Relaxed surfaces of Hf5Ir3B (P63/mcm)

Miller indices refer to the conventional cell with roughly a = 8.0 Å, c = 5.5 Å. A slab's termination, or an adsorbate's site, needn't be the most stable one. Unless it was free, the lattice is the bulk crystal's, which may come from another functional.

A (0001) slab (8 B, 40 Hf and 24 Ir atoms), relaxed in PBEsol with the first 30 atoms held:
72
Lattice="7.985 0 0 0 13.8304 0 0 0 25.9883" pbc="T T F"
Hf 1.93 0 11.621
Ir 4.696 0 11.621
Hf 7.02 1.672 11.621
Ir 1.644 2.848 11.621
Ir 5.637 4.067 11.621
Hf 3.027 5.244 11.621
Ir 0.704 6.915 11.621
Hf 5.923 6.915 11.621
Hf 3.027 8.587 11.621
Ir 5.637 9.763 11.621
Ir 1.644 10.982 11.621
Hf 7.02 12.159 11.621
B 0 0 12.994
Hf 3.993 2.305 12.994
Hf 0 4.61 12.994
B 3.993 6.915 12.994
Hf 0 9.22 12.994
Hf 3.993 11.525 12.994
Ir 3.289 0 14.368
Hf 6.055 0 14.368
Hf 0.965 1.672 14.368
Ir 6.341 2.848 14.368
Ir 2.348 4.067 14.368
Hf 4.958 5.244 14.368
Hf 2.062 6.915 14.368
Ir 7.281 6.915 14.368
Hf 4.958 8.587 14.368
Ir 2.348 9.763 14.368
Ir 6.341 10.982 14.368
Hf 0.965 12.159 14.368
Hf 7.924 9.266 7.375
Hf 3.892 11.376 7.399
Ir 2.291 9.709 8.659
Ir 6.292 10.895 8.724
Hf 5.063 5.311 8.907
Ir 7.224 7.112 8.913
Hf 1.369 1.921 9.007
Hf 2.054 7.021 8.951
Hf 4.971 8.573 8.989
Hf 0.909 12.077 8.957
Ir 3.088 13.59 8.967
B 7.286 1.206 9.056
Ir 2.527 4.349 9.121
Hf 5.698 13.491 9.092
Ir 6.349 2.96 9.246
B 7.956 0.074 10.019
Hf 0.068 4.769 10.026
Hf 4.033 2.274 10.051
B 3.985 6.89 10.18
Hf 0.016 9.268 10.196
Hf 3.875 11.34 10.201
Hf 3.977 2.352 15.792
Hf 0.117 4.425 15.787
B 0.008 13.805 15.808
Hf 7.945 9.189 15.938
B 4.022 6.989 15.969
Hf 3.924 11.684 15.962
Ir 5.628 9.875 16.742
Hf 6.279 6.576 16.896
B 4.692 8.121 16.932
Ir 1.466 11.265 16.868
Hf 1.939 0.105 17.038
Hf 7.006 1.658 17
Hf 3.084 5.162 17.031
Ir 0.905 6.675 17.021
Hf 2.623 8.836 16.981
Ir 4.753 0.197 17.075
Hf 6.914 12.227 17.082
Ir 1.702 2.794 17.329
Ir 5.685 3.98 17.264
Hf 4.054 2.351 18.613
Hf 0.1 4.46 18.59

A (0001) slab (4 B, 20 Hf and 12 Ir atoms), relaxed in PBEsol with the first 18 atoms held:
36
Lattice="7.985 0 0 -3.9925 6.9152 0 0 0 24.6148" pbc="T T F"
B 0 0 10.247
Hf 3.993 2.305 10.247
Hf 0 4.61 10.247
Hf 1.93 0 11.621
Ir 4.696 0 11.621
Hf -0.965 1.672 11.621
Ir 1.644 2.848 11.621
Ir -2.348 4.067 11.621
Hf 3.027 5.244 11.621
B 0 0 12.994
Hf 3.993 2.305 12.994
Hf 0 4.61 12.994
Ir 3.289 0 14.368
Hf 6.055 0 14.368
Hf 0.965 1.672 14.368
Ir -1.644 2.848 14.368
Ir 2.348 4.067 14.368
Hf -3.027 5.244 14.368
Hf 3.993 2.305 7.457
Hf 0 4.61 7.457
B 0 0 8.41
Ir 3.234 0 8.723
Ir -1.617 2.8 8.723
Ir 2.376 4.115 8.723
Hf 5.864 0 9.024
Hf 1.061 1.837 9.024
Hf -2.932 5.078 9.024
B 0 0 15.797
Hf 3.993 2.305 15.897
Hf 0 4.61 15.897
Ir 4.848 0 16.857
Ir 1.569 2.717 16.857
Ir -2.424 4.198 16.857
Hf 1.982 0 16.965
Hf -0.991 1.717 16.965
Hf 3.001 5.198 16.965

A (10-12) slab (10 B, 50 Hf and 30 Ir atoms), relaxed in PBEsol with the first 32 atoms held:
90
Lattice="7.985 0 0 0 14.8817 0 0 0 27.54" pbc="T T F"
Hf 3.993 4.171 11.755
Hf 0 11.611 11.755
Hf 3.027 7.409 11.947
Hf 0.965 14.85 11.947
Ir 5.637 6.315 12.381
Ir 6.341 13.756 12.381
B 0 2.028 12.606
B 3.993 9.469 12.606
Ir 1.644 5.182 12.831
Ir 2.348 12.623 12.831
Hf 7.02 4.089 13.265
Hf 4.958 11.53 13.265
Hf 0 7.327 13.457
Hf 3.993 14.768 13.457
Hf 1.93 2.535 13.883
Ir 4.696 2.535 13.883
Hf 2.062 9.976 13.883
Ir 7.281 9.976 13.883
Hf 3.993 5.185 14.308
Hf 0 12.626 14.308
Hf 7.02 0.982 14.5
Hf 4.958 8.423 14.5
Ir 2.348 7.329 14.934
Ir 1.644 14.77 14.934
B 0 3.043 15.159
B 3.993 10.483 15.159
Ir 6.341 6.197 15.384
Ir 5.637 13.637 15.384
Hf 0.965 5.103 15.818
Hf 3.027 12.544 15.818
Hf 3.993 0.9 16.01
Hf 0 8.341 16.01
B 0.19 0.765 8.058
B 3.803 8.206 8.058
Hf 6.445 2.131 8.25
Ir 1.147 2.694 8.288
Hf 7.919 5.06 8.284
Hf 5.533 9.572 8.25
Ir 2.846 10.134 8.288
Hf 4.058 12.501 8.284
Hf 2.14 0.228 9.004
Ir 4.713 0.41 8.988
Hf 3.679 3.066 9.039
Hf 1.852 7.669 9.004
Ir 7.264 7.851 8.988
Hf 0.314 10.507 9.039
Hf 4.853 6.47 9.337
Hf 7.125 13.911 9.337
B 0.014 1.164 9.778
Ir 2.228 5.211 9.799
B 3.979 8.605 9.778
Ir 1.764 12.652 9.799
Ir 6.169 4.149 10.081
Ir 5.809 11.59 10.081
Hf 0.95 3.091 10.851
Hf 7.854 6.158 10.921
Hf 3.042 10.532 10.851
Hf 4.124 13.599 10.921
Hf 6.064 1.51 11.343
Hf 5.914 8.951 11.343
Ir 3.284 1.523 11.369
Ir 0.708 8.964 11.369
Hf 6.019 3.518 16.378
Hf 5.958 10.959 16.378
Ir 3.285 3.493 16.487
Ir 0.708 10.934 16.487
Hf 3.964 6.224 16.883
Hf 0.029 13.665 16.883
Hf 1.001 1.944 17.011
Hf 2.991 9.385 17.011
Ir 6.335 0.884 17.68
B 7.981 4.038 17.665
Ir 5.643 8.325 17.68
B 3.996 11.478 17.665
Ir 1.64 7.145 18.029
Ir 2.353 14.586 18.029
Hf 7.033 6.066 18.192
Hf 4.944 13.507 18.192
Hf 4.021 1.952 18.726
Hf 7.957 9.393 18.726
Hf 1.976 4.486 18.787
Ir 4.793 4.539 18.817
Hf 2.016 11.927 18.787
Ir 7.184 11.98 18.817
Hf 7.064 2.968 19.359
Hf 4.914 10.409 19.359
Hf 4.054 7.174 19.544
Hf 7.924 14.615 19.544
Ir 1.483 1.87 19.64
Ir 2.509 9.311 19.64

A (10-11) slab (12 B, 60 Hf and 36 Ir atoms), relaxed in PBEsol with the first 42 atoms held:
108
Lattice="9.6926 0 0 3.1143 14.5522 0 0 0 27.9052" pbc="T T F"
Hf 2.303 2.1 11.766
B 4.671 2.112 11.802
Hf 7.04 2.123 11.837
Hf 3.751 9.399 11.837
Hf 8.706 9.376 11.766
B 11.075 9.388 11.802
Ir 8.942 6.619 12.498
Hf 6.229 7.197 12.519
Ir 5.653 13.895 12.498
Hf 12.632 14.473 12.519
Hf 4.655 4.223 12.877
Ir 3.516 6.743 12.877
Hf 11.058 11.499 12.877
Ir 9.919 14.019 12.877
Hf 1.382 5.006 13.236
Hf 7.786 12.282 13.236
Ir 9.717 2.588 13.256
Ir 6.427 9.864 13.256
Hf 4.655 1.045 13.917
Hf 11.058 8.321 13.917
B 6.229 2.816 13.953
Hf 7.802 4.586 13.988
B 2.94 10.092 13.953
Hf 4.513 11.862 13.988
Ir 2.741 3.043 14.649
Ir 9.144 10.32 14.649
Hf 1.382 0.625 14.67
Hf 7.786 7.901 14.67
Hf 7.802 1.409 15.028
Ir 5.653 6.164 15.028
Hf 4.513 8.685 15.028
Ir 12.056 13.44 15.028
Hf 2.94 5.71 15.386
Ir 9.919 6.288 15.407
Hf 9.343 12.986 15.386
Ir 6.63 13.565 15.407
Hf 5.417 3.508 16.068
B 7.786 3.52 16.103
Hf 10.155 3.531 16.139
B 4.497 10.796 16.103
Hf 6.865 10.807 16.139
Hf 11.821 10.784 16.068
Hf 4.899 1.597 7.585
Hf 10.467 7.856 7.807
Hf 3.024 5.626 8.086
Hf 8.939 13.289 8.146
Ir 5.718 5.265 8.356
Ir 12.278 12.559 8.461
B 6.77 14.469 8.488
Ir 6.46 12.399 8.627
Hf 7.747 3.667 8.746
Ir 10.127 5.388 8.676
Hf 7.854 10.139 8.85
Hf 4.383 10.671 8.768
Hf 1.479 2.92 8.862
Ir 3.152 8.235 8.896
Ir 6.879 1.192 9.064
B 3.189 1.341 9.232
B 9.439 8.684 9.532
Hf 7.912 6.865 9.66
Hf 11.057 10.481 9.7
Hf 4.577 14.159 9.689
Hf 4.697 3.329 9.843
Ir 9.365 1.677 10.298
Hf 4.623 6.555 10.308
Ir 6.033 8.938 10.339
Hf 10.983 13.67 10.35
Ir 8.895 12.022 10.51
Ir 2.523 4.73 10.637
Hf 4.68 0.072 10.742
Hf 11.077 7.286 10.757
Hf 9.427 4.273 11.087
Ir 6.844 4.854 11.107
Hf 6.099 11.553 11.074
Ir 3.495 12.063 11.098
Ir 5.673 0.844 16.807
Hf 3.069 1.354 16.831
Ir 2.324 8.053 16.798
Hf 9.433 8.635 16.818
Hf 7.784 5.621 17.149
Hf 4.489 12.836 17.163
Ir 6.645 8.177 17.268
Ir 0.273 0.885 17.395
Ir 3.135 3.97 17.567
Hf 4.545 6.352 17.597
Ir 9.496 11.231 17.607
Hf 10.992 13.789 17.555
Hf 4.471 9.579 18.062
Hf 7.804 2.427 18.206
Hf 10.949 6.042 18.245
Hf 7.705 13.301 18.216
B 9.422 4.223 18.373
B 5.979 11.566 18.673
Ir 11.982 11.715 18.841
Ir 6.016 4.672 19.009
Hf 7.689 9.988 19.043
Hf 4.785 2.236 19.138
Hf 1.314 2.768 19.055
Ir 8.733 7.519 19.229
Hf 11.114 9.241 19.159
Ir 2.708 0.508 19.278
Ir 6.583 0.348 19.444
B 5.512 12.99 19.417
Ir 3.45 7.642 19.549
Hf 6.145 7.282 19.819
Hf 3.343 14.17 19.759
Hf 8.394 5.051 20.099
Hf 4.269 11.311 20.32

A (11-22) slab (10 B, 50 Hf and 30 Ir atoms), relaxed in PBEsol:
90
Lattice="9.6926 0 0 0 13.8304 0 0 0 25.5177" pbc="T T F"
Ir 6.645 0 7.868
Hf 1.524 1.622 7.916
Hf 1.524 12.208 7.916
Hf 7.779 2.424 8.041
Hf 7.779 11.406 8.041
B 3.225 0 8.066
Hf 3.041 4.63 8.096
Hf 3.041 9.2 8.096
Ir 5.761 4.181 8.283
Hf 0.765 6.915 8.298
Ir 5.761 9.649 8.283
Hf 5.878 6.915 8.456
Ir 0.475 4.013 8.553
Ir 0.475 9.818 8.553
Ir 9.238 0 8.652
B 8.238 6.915 8.807
Hf 4.696 1.661 8.965
Hf 4.696 12.169 8.965
Ir 3.286 6.915 9.502
Hf 7.946 5.005 9.955
Hf 7.946 8.826 9.955
Ir 2.495 2.843 10.168
B 9.383 6.915 10.246
Ir 2.495 10.987 10.168
Hf 9.465 2.078 10.433
Hf 9.465 11.753 10.433
Hf 2.357 0 10.537
Hf 7.011 0 10.501
Hf 4.555 4.639 10.526
Hf 4.555 9.191 10.526
B 4.702 0 10.669
Ir 6.836 2.742 10.679
Ir 6.836 11.089 10.679
Hf 1.364 5.296 11.034
Hf 1.364 8.534 11.034
Ir 5.971 6.915 11.241
Ir 0.112 0 12.183
Hf 4.651 1.703 12.253
Hf 4.651 12.128 12.253
Ir 8.959 4.093 12.531
Ir 8.959 9.737 12.531
Hf 8.689 6.915 12.599
B 6.229 0 12.759
Hf 1.382 2.447 12.759
Hf 6.229 4.587 12.759
B 1.382 6.915 12.759
Hf 6.229 9.243 12.759
Hf 1.382 11.383 12.759
Hf 3.768 6.915 12.919
Ir 3.499 4.093 12.986
Ir 3.499 9.737 12.986
Ir 2.653 0 13.335
Hf 7.807 1.703 13.265
Hf 7.807 12.128 13.265
Ir 6.486 6.915 14.277
Hf 1.4 5.296 14.484
Hf 1.4 8.534 14.484
B 7.755 0 14.849
Ir 5.621 2.742 14.839
Ir 5.621 11.089 14.839
Hf 0.408 0 14.981
Hf 5.446 0 15.017
Hf 7.902 4.639 14.991
Hf 7.902 9.191 14.991
Hf 2.992 2.078 15.085
Hf 2.992 11.753 15.085
Ir 0.27 2.843 15.35
B 3.074 6.915 15.272
Ir 0.27 10.987 15.35
Hf 4.512 5.005 15.562
Hf 4.512 8.826 15.562
Ir 9.171 6.915 16.015
Hf 7.761 1.661 16.553
Hf 7.761 12.169 16.553
B 4.22 6.915 16.711
Ir 3.22 0 16.866
Ir 2.289 4.013 16.965
Ir 2.289 9.818 16.965
Hf 6.579 6.915 17.062
Ir 6.696 4.181 17.235
Hf 2 6.915 17.219
Ir 6.696 9.649 17.235
Hf 9.417 4.63 17.421
Hf 9.417 9.2 17.421
B 9.232 0 17.452
Hf 4.679 2.424 17.477
Hf 4.679 11.406 17.477
Ir 5.812 0 17.65
Hf 1.24 1.622 17.602
Hf 1.24 12.208 17.602

A (11-21) slab (8 B, 40 Hf and 24 Ir atoms), relaxed in PBEsol with the first 26 atoms held:
72
Lattice="9.6926 0 0 -0.1748 9.691 0 0 0 27.085" pbc="T T F"
Hf 9.359 9.53 11.617
Ir 7.385 1.715 11.849
Ir 1.581 7.414 11.849
Ir 1.958 1.994 12.133
Hf 4.671 1.467 12.371
Hf 1.382 4.697 12.371
B 7.786 7.928 12.371
Ir 4.095 4.17 12.61
Ir 8.362 4.449 12.894
Ir 4.298 8.441 12.894
Hf 6.212 6.325 13.125
Hf 9.501 2.191 14.013
Hf 6.229 3.052 13.986
Hf 2.94 6.283 13.986
Hf 9.359 7.144 13.96
Hf 2.019 9.539 14.013
Hf 6.974 9.487 13.96
B 9.343 9.513 13.986
Hf 2.956 3.01 14.847
Ir 4.87 0.894 15.078
Ir 0.806 4.886 15.078
Ir 5.073 5.165 15.363
B 1.382 1.408 15.601
Hf 7.786 4.638 15.601
Hf 4.497 7.868 15.601
Ir 7.21 7.341 15.839
Hf 9.297 6.18 7.531
Hf 6.011 9.407 7.531
B 3.525 3.589 7.749
Hf 3.377 1.146 7.846
Hf 5.873 3.11 7.766
Hf 1.085 3.397 7.846
Hf 3.003 5.928 7.766
Ir 8.213 4.172 8.618
Hf 6.215 6.328 8.564
Ir 4.023 8.287 8.618
Ir 8.11 8.257 8.638
B 4.577 4.66 8.807
Hf 8.302 1.23 8.957
Hf 1.08 8.323 8.957
Ir 1.252 1.275 9.439
Ir 5.462 1.292 9.575
Ir 1.193 5.484 9.575
Hf 3.175 3.232 10.09
Hf 6.252 3.976 10.736
Hf 3.863 6.323 10.736
Hf 9.43 3.099 10.795
B 6.244 6.357 10.811
Hf 8.61 6.382 10.806
Hf 6.226 8.724 10.806
Hf 2.928 9.484 10.795
Ir 7.618 1.819 16.204
Ir 1.682 7.649 16.204
Hf 9.319 9.489 16.418
B 4.083 4.157 16.712
Hf 2.981 0.569 17.144
Hf 0.515 2.991 17.144
B 2.997 3.051 17.206
Hf 9.147 6.409 17.432
Hf 6.243 9.261 17.432
Hf 5.445 2.557 17.493
Hf 2.458 5.49 17.493
Hf 5.793 5.898 17.86
Ir 7.802 4.069 18.193
Ir 3.927 7.874 18.193
Ir 8.423 8.577 18.794
Ir 0.893 0.909 18.905
Hf 8.016 1.533 18.986
Hf 1.388 8.043 18.986
Ir 4.74 0.72 19.151
Ir 0.634 4.752 19.151
Hf 2.68 2.729 19.396

A (21-31) slab (10 B, 50 Hf and 30 Ir atoms), relaxed in PBEsol with the first 28 atoms held:
90
Lattice="9.6926 0 0 2.9395 13.2613 0 0 0 26.4192" pbc="T T F"
Hf 9.359 11.026 11.099
Ir 5.248 2.547 11.214
Hf 4.497 12.788 11.434
Hf 6.245 5.42 11.591
Hf 9.518 4.591 11.827
Ir 11.274 9.03 11.838
B 7.786 9.655 12.22
Hf 3.114 1.458 12.614
Ir 4.298 10.28 12.603
Hf 6.387 0.629 12.85
Hf 11.075 6.522 13.007
Ir 7.385 3.502 13.227
Hf 6.212 8.285 13.342
Ir 1.958 3.843 13.435
Ir 4.095 6.069 13.367
Hf 6.974 11.554 13.381
B 9.343 11.586 13.401
Hf 11.712 11.618 13.42
Hf 9.534 1.627 13.459
Ir 8.362 6.409 13.575
Hf 4.671 3.389 13.794
Hf 9.359 9.282 13.952
Hf 2.94 8.453 14.187
Ir 4.695 12.892 14.199
B 7.961 0.256 14.581
Ir 4.473 0.881 14.963
Hf 6.229 5.32 14.974
Hf 9.501 4.491 15.21
B 2.027 2.482 7.795
Hf 9.108 6.889 7.944
Ir 7.948 2.584 8.16
B 3.093 3.656 8.171
Hf 3.103 6.052 8.312
Hf 7.56 11.708 8.356
Ir 10.231 11.355 8.543
Hf 0.222 0.811 8.649
Ir 4.142 9.262 8.736
Hf 5.478 3.897 8.839
Hf 10.292 3.883 8.848
Ir 8.424 9.222 8.804
Hf 6.14 7.384 8.894
Ir 4.991 12.019 8.954
Hf 11.111 8.781 9.105
Hf 6.663 0.473 9.342
Hf 3.241 1.469 9.411
Ir 7.991 5.213 9.439
B 4.703 5.819 9.817
Ir 10.818 6.32 9.942
Hf 2.728 11.042 10.136
Hf 6.128 10.078 10.56
Hf 7.882 2.664 10.687
Ir 7.371 12.851 10.77
Ir 1.036 2.254 11.013
Hf 3.131 4.398 10.99
Hf 3.858 7.781 10.975
Ir 8.635 0.098 11.118
B 6.247 7.768 11.112
Hf 8.605 7.774 11.054
Hf 4.457 10.43 15.329
B 9.51 2.163 15.702
Ir 7.161 9.862 15.656
Hf 9.33 12.134 15.745
Hf 2.205 2.131 15.825
Hf 7.147 2.135 15.754
Hf 2.912 5.508 15.816
Ir 10.579 7.469 15.761
Ir 5.025 7.688 15.859
Hf 7.889 7.263 16.091
Ir 11.394 10.308 16.091
Hf 12.543 13.112 16.245
Hf 6.198 12.238 16.573
Ir 4.933 3.533 16.797
B 1.324 4.062 16.991
Ir 7.681 4.76 17.361
Hf 2.914 8.336 17.458
Hf 9.243 9.356 17.477
Hf 4.643 1.075 17.794
Ir 4.012 11.164 17.846
Hf 9.571 2.521 17.915
Hf 5.293 6.083 17.937
Ir 7.291 0.69 18.026
Hf 10.248 5.979 17.99
Hf 6.105 9.341 17.985
Ir 1.892 0.647 18.091
Ir 8.396 11.712 18.195
B 2.924 6.1 18.352
Hf 2.969 3.791 18.465
Hf 11.132 11.501 18.473
Ir 7.748 7.344 18.611
Hf 6.584 3.064 18.841

A (20-21) slab (8 B, 40 Hf and 24 Ir atoms), relaxed in PBEsol with the first 27 atoms held:
72
Lattice="7.985 0 0 3.9925 12.9832 0 0 0 26.4896" pbc="T T F"
Hf 7.02 4.922 11.11
Ir 3.289 8.137 11.158
Hf 6.055 8.137 11.158
Hf 7.02 11.353 11.206
Hf 3.993 12.853 11.402
Ir 2.348 1.321 11.674
B 7.985 9.3 11.89
Ir 1.644 4.295 12.105
Hf 3.993 5.747 12.377
Hf 8.95 7.247 12.573
Ir 4.696 10.462 12.621
Hf 9.915 10.462 12.621
Hf 4.958 0.695 12.67
Hf 7.985 2.194 12.865
Ir 5.637 3.646 13.137
B 7.985 11.625 13.353
Ir 6.341 6.62 13.568
Hf 3.993 8.072 13.84
Hf 7.02 9.572 14.036
Hf 3.027 3.02 14.133
Hf 6.055 12.787 14.084
Ir 11.274 12.787 14.084
Hf 7.985 4.519 14.328
Ir 2.348 5.971 14.6
B 3.992 0.967 14.816
Ir 9.629 8.945 15.032
Hf 3.993 10.397 15.304
B 7.842 2.899 7.841
Ir 10.325 10.413 7.989
Hf 7.715 11.249 8.109
Hf 7.157 0.539 8.35
B 8.113 4.45 8.427
Hf 3.786 8.017 8.42
Ir 3.063 3.583 8.493
Hf 5.751 3.6 8.458
Hf 6.971 6.623 8.502
Ir 6.222 9.238 8.749
Ir 5.58 12.74 9.194
Hf 3.89 1.051 9.333
Ir 4.674 5.872 9.608
Hf 1.006 2.582 9.785
Hf 1.841 5.727 9.794
Hf 9.021 9.065 9.809
Hf 4.183 10.547 9.788
Ir 9.529 12.084 10.049
B 8.014 7.005 10.444
Ir 6.27 1.989 10.563
Hf 3.95 3.386 10.933
Hf 5.964 2.118 15.513
Hf 8.992 11.865 15.462
Hf 4.926 5.317 15.565
Ir 0.715 2.123 15.704
Hf 7.953 6.885 15.763
B 3.966 3.198 16.247
Ir 5.632 8.35 16.309
Ir 6.518 11.191 16.555
Hf 2.956 1.168 16.893
Hf 2.109 4.484 16.89
Hf 11.839 12.732 16.892
Hf 3.006 7.605 17.008
Ir 7.296 4.395 17.097
Hf 8.104 9.172 17.384
Ir 10.414 10.476 17.535
Ir 5.768 0.958 17.926
B 3.936 5.59 17.956
Hf 5.015 3.544 18.189
Hf 6.024 6.589 18.224
Ir 8.765 6.633 18.168
Hf 4.966 10.144 18.306
Hf 8.147 2.259 18.354
Hf 8.251 11.934 18.577
Ir 5.671 12.801 18.77

A (21-30) slab (8 B, 40 Hf and 24 Ir atoms), relaxed in PBEsol with the first 30 atoms held:
72
Lattice="5.4942 0 0 0 21.1263 0 0 0 24.9941" pbc="T T F"
Ir 4.121 17.576 10.574
Ir 4.121 0.622 10.729
Hf 4.121 9.369 10.746
Hf 4.121 14.725 10.832
Hf 0 3.018 10.985
Hf 2.747 3.018 10.985
Ir 1.374 10.653 11.19
Hf 4.121 6.086 11.377
Hf 1.374 16.549 11.464
Ir 4.121 11.983 11.651
Hf 0 19.617 11.856
Hf 2.747 19.617 11.856
Hf 1.374 7.91 12.009
Ir 1.374 0.888 12.112
Hf 1.374 13.266 12.096
Ir 1.374 5.059 12.267
B 0 15.09 12.727
B 2.747 15.09 12.727
Ir 4.121 3.995 13.188
Ir 4.121 8.167 13.343
Hf 4.121 1.144 13.446
Hf 4.121 16.914 13.359
Hf 0 10.563 13.599
Hf 2.747 10.563 13.599
Ir 1.374 18.198 13.804
Hf 4.121 13.631 13.991
Hf 1.374 2.968 14.077
Ir 4.121 19.528 14.265
Hf 0 6.036 14.47
Hf 2.747 6.036 14.47
Hf 4.121 2.943 7.43
Ir 4.121 10.002 8.212
Ir 4.121 14.253 8.276
Ir 1.374 2.672 8.53
Hf 4.121 7.272 8.479
Hf 2.757 16.564 8.516
Hf 5.484 16.564 8.516
B 3.264 1.245 8.699
B 4.977 1.245 8.699
Hf 1.374 9.267 8.851
Hf 4.121 19.817 8.901
Ir 4.121 4.689 9.11
Hf 2.752 12.124 9.256
Hf 5.489 12.124 9.256
Hf 1.374 5.42 9.409
Ir 1.374 14.483 9.411
Hf 1.374 0.158 9.514
Ir 1.374 18.677 9.595
B 0.414 7.501 9.945
B 2.333 7.501 9.945
Hf 1.374 15.533 14.64
Hf 1.374 20.854 14.714
Ir 1.374 12.646 14.924
Ir 1.374 8.494 15.016
B 2.876 1.562 15.418
B 5.365 1.562 15.418
Hf 4.121 3.478 15.919
Ir 4.121 11.451 15.944
Hf 4.121 8.677 15.954
Ir 4.121 15.747 16.028
Hf 0.008 18.115 16.22
Hf 2.74 18.115 16.22
Ir 1.374 4.494 16.387
Hf 1.374 10.649 16.51
Hf 4.121 21.067 16.481
Ir 4.121 6.164 16.821
Hf 0.001 13.689 16.949
Hf 2.746 13.689 16.949
Hf 1.374 1.87 17.08
Hf 1.374 6.933 17.135
Ir 1.374 15.99 17.207
Ir 1.374 20.231 17.238
